Relaxed structures: Im-3m W(110) on P-6m2 WC(11-20)

6 cells of W(110) on 3 of WC(11-20), with [1-1-1] along [0001]; the film is strained by +3.5% and −2.5% in the plane and −0.3% along its normal. The learned potential PET-MAD placed the film on the substrate, for up to three pairs of terminations. DFT then relaxed up to 6 Å on each side of the interface, with the rest of the substrate held and the rest of the film rigid, and the same atoms of each slab alone.

The interface (C24W60), relaxed in r2SCAN+rVV10:
84
Lattice="2.8329 0 0 0 15.0944 0 0 0 38.4" pbc="T T F"
C 1.417 0.961 7.645
W 0 2.423 7.612
C 1.417 5.992 7.645
W 0 7.454 7.612
C 1.417 11.024 7.645
W 0 12.486 7.612
W 0.001 0.006 8.909
C 1.415 3.365 8.941
W 0.001 5.037 8.909
C 1.415 8.396 8.941
W 0.001 10.069 8.909
C 1.415 13.428 8.941
C 1.415 0.836 10.41
W 0 2.526 10.41
C 1.415 5.867 10.41
W 0 7.557 10.41
C 1.415 10.899 10.41
W 0 12.589 10.41
W 0.001 0 11.855
C 1.414 3.351 11.859
W 0.001 5.031 11.855
C 1.414 8.382 11.859
W 0.001 10.063 11.855
C 1.414 13.414 11.859
C 1.403 0.837 13.29
W 2.832 2.518 13.302
C 1.431 5.88 13.308
W 0.014 7.551 13.329
C 1.416 10.897 13.308
W 2.82 12.568 13.316
C 1.422 3.36 14.741
W 2.801 15.078 14.719
W 0.025 5.049 14.752
C 1.443 8.378 14.802
W 0.007 10.06 14.756
C 1.385 13.404 14.771
C 1.34 0.851 16.154
W 2.83 2.51 16.188
C 1.486 5.892 16.247
C 1.417 10.925 16.215
W 0.06 7.55 16.299
W 2.779 12.591 16.265
C 1.462 3.363 17.538
W 2.697 15.084 17.549
W 0.098 4.939 17.593
W 0.036 10.081 17.596
C 1.516 8.424 17.787
C 1.291 13.438 17.756
W 2.593 12.868 19.427
W 0.23 7.862 19.482
W 1.416 2.883 19.566
W 0.684 0.333 19.899
W 2.141 5.468 19.927
W 1.438 10.435 19.912
W 2.431 1.623 21.994
W 0.421 4.096 22.002
W 1.328 6.668 22.03
W 2.336 9.128 21.978
W 0.521 11.68 21.987
W 1.516 14.148 21.968
W 0.505 0.339 24.2
W 1.425 2.854 24.223
W 2.336 5.368 24.215
W 0.455 7.895 24.219
W 1.421 10.403 24.208
W 2.39 12.918 24.205
W 2.363 1.6 26.438
W 0.475 4.116 26.438
W 1.419 6.632 26.438
W 2.363 9.147 26.438
W 0.475 11.663 26.438
W 1.419 14.179 26.438
W 0.477 0.341 28.66
W 1.421 2.857 28.66
W 2.365 5.373 28.66
W 0.477 7.888 28.66
W 1.421 10.404 28.66
W 2.365 12.92 28.66
W 2.366 1.597 30.8
W 0.477 4.113 30.8
W 1.422 6.629 30.8
W 2.366 9.144 30.8
W 0.477 11.66 30.8
W 1.422 14.176 30.8

The strained slab of Im-3m W(110) alone (W36), relaxed in r2SCAN+rVV10:
36
Lattice="2.8329 0 0 0 15.0944 0 0 0 24" pbc="T T F"
W 0.478 0.338 6.508
W 1.422 2.854 6.508
W 2.366 5.37 6.508
W 0.478 7.885 6.508
W 1.422 10.401 6.508
W 2.366 12.917 6.508
W 2.366 1.596 8.654
W 0.477 4.112 8.654
W 1.422 6.628 8.654
W 2.366 9.143 8.654
W 0.477 11.659 8.654
W 1.422 14.175 8.654
W 0.477 0.339 10.892
W 1.421 2.854 10.891
W 2.366 5.37 10.891
W 0.477 7.886 10.891
W 1.421 10.401 10.891
W 2.366 12.917 10.891
W 2.365 1.596 13.116
W 0.477 4.112 13.116
W 1.421 6.628 13.116
W 2.365 9.144 13.116
W 0.477 11.659 13.116
W 1.421 14.175 13.116
W 0.479 0.337 15.339
W 1.423 2.853 15.339
W 2.367 5.369 15.339
W 0.479 7.885 15.339
W 1.423 10.4 15.339
W 2.367 12.916 15.339
W 2.368 1.593 17.478
W 0.479 4.109 17.478
W 1.424 6.625 17.478
W 2.368 9.14 17.478
W 0.479 11.656 17.478
W 1.424 14.172 17.478
